Relaxed surfaces of V2O5 (Pnma)

Miller indices refer to the conventional cell with roughly a = 7.8 Å, b = 6.5 Å, c = 7.3 Å. A slab's termination, or an adsorbate's site, needn't be the most stable one. Unless it was free, the lattice is the bulk crystal's, which may come from another functional.

A (100) slab (20 O and 8 V atoms), relaxed in r2SCAN+rVV10:
28
Lattice="6.4641 0 0 0 7.2912 0 0 0 23.1934" pbc="T T F"
O 4.835 6.986 7.071
O 0.035 1.549 8.122
O 3.202 1.575 8.126
V 4.843 0.773 8.207
O 4.862 4.695 8.825
V 1.614 1.881 8.876
O 1.595 3.623 9.237
O 4.846 7.19 9.703
V 4.849 5.431 10.201
O 1.62 1.154 10.282
V 1.615 4.62 10.671
O 0.176 5.551 10.692
O 3.043 5.561 10.661
O 4.83 3.731 11.266
O 1.631 3.567 11.952
O 3.418 1.734 12.548
O 6.284 1.744 12.521
V 4.845 2.676 12.542
O 4.839 6.138 12.934
V 1.611 1.863 13.006
O 1.615 0.101 13.501
O 4.865 3.669 13.981
V 4.844 5.412 14.339
O 1.6 2.594 14.385
V 1.616 6.522 15.001
O 3.253 5.717 15.088
O 6.423 5.746 15.092
O 1.625 0.312 16.135

A (100) slab with H added as an adsorbate (1 H, 20 O and 8 V atoms, net moment 1 μB), relaxed in r2SCAN+rVV10 with the first 7 atoms held:
29
Lattice="6.4641 0 0 0 7.2912 0 0 0 23.1934" pbc="T T F"
O 4.848 7.02 5.917
O 0.039 1.597 6.943
O 3.192 1.595 6.943
V 4.848 0.817 7.042
O 4.846 4.787 7.62
V 1.616 1.925 7.694
O 1.617 3.67 8.017
O 4.847 7.255 8.541
V 4.848 5.466 9.023
O 1.615 1.248 9.138
V 1.615 4.687 9.441
O 0.201 5.637 9.456
O 3.032 5.634 9.461
O 4.854 3.744 9.968
O 1.612 3.644 10.743
O 3.471 1.63 11.153
O 6.229 1.627 11.161
V 4.851 2.594 11.188
V 1.619 1.887 11.56
O 4.849 6.012 11.592
O 1.616 7.226 12.146
O 4.847 3.593 12.69
V 4.849 5.298 13.004
O 1.623 2.406 13.076
V 1.618 6.435 13.564
O 0.012 5.638 13.741
O 3.223 5.64 13.74
H 1.619 1.341 14.271
O 1.616 0.429 14.696

A (100) slab with H added as an adsorbate (1 H, 20 O and 8 V atoms, net moment 1 μB), relaxed in r2SCAN+rVV10 with the first 7 atoms held:
29
Lattice="6.4641 0 0 0 7.2912 0 0 0 23.1934" pbc="T T F"
O 4.848 7.02 5.917
O 0.039 1.597 6.943
O 3.192 1.595 6.943
V 4.848 0.817 7.042
O 4.846 4.787 7.62
V 1.616 1.925 7.694
O 1.617 3.67 8.017
O 4.878 7.253 8.553
V 4.827 5.476 9.017
O 1.596 1.225 9.118
O 2.997 5.666 9.418
V 1.628 4.647 9.472
O 0.129 5.493 9.592
O 4.686 3.715 9.957
O 1.807 3.57 10.721
O 3.456 1.432 11.29
O 6.187 1.925 11.325
V 4.744 2.727 11.282
H 3.757 0.487 11.367
O 4.556 6.299 11.689
V 1.571 1.906 11.79
O 1.429 0.074 12.293
O 4.602 3.732 12.684
V 4.595 5.475 13.081
O 1.667 2.615 13.181
O 6.144 5.771 13.842
V 1.376 6.535 13.773
O 3.08 5.764 13.891
O 1.363 0.331 14.9

A (100) slab (20 O and 8 V atoms), relaxed in r2SCAN+rVV10 with the first 7 atoms held:
28
Lattice="6.4641 0 0 0 7.2912 0 0 0 23.1934" pbc="T T F"
O 4.848 7.02 5.917
O 0.039 1.597 6.943
O 3.192 1.595 6.943
V 4.848 0.817 7.042
O 4.846 4.787 7.62
V 1.616 1.925 7.694
O 1.617 3.67 8.017
O 4.847 7.253 8.548
V 4.847 5.479 9.02
O 1.615 1.226 9.12
V 1.615 4.658 9.459
O 0.192 5.6 9.465
O 3.042 5.598 9.474
O 4.846 3.713 9.976
O 1.608 3.582 10.721
O 3.412 1.695 11.219
O 6.264 1.694 11.227
V 4.838 2.635 11.234
O 4.833 6.06 11.568
V 1.607 1.819 11.676
O 1.604 0.044 12.148
O 4.833 3.62 12.68
V 4.833 5.366 12.997
O 1.609 2.512 13.075
O 3.26 5.7 13.749
O 6.409 5.698 13.746
V 1.602 6.478 13.652
O 1.601 0.272 14.78
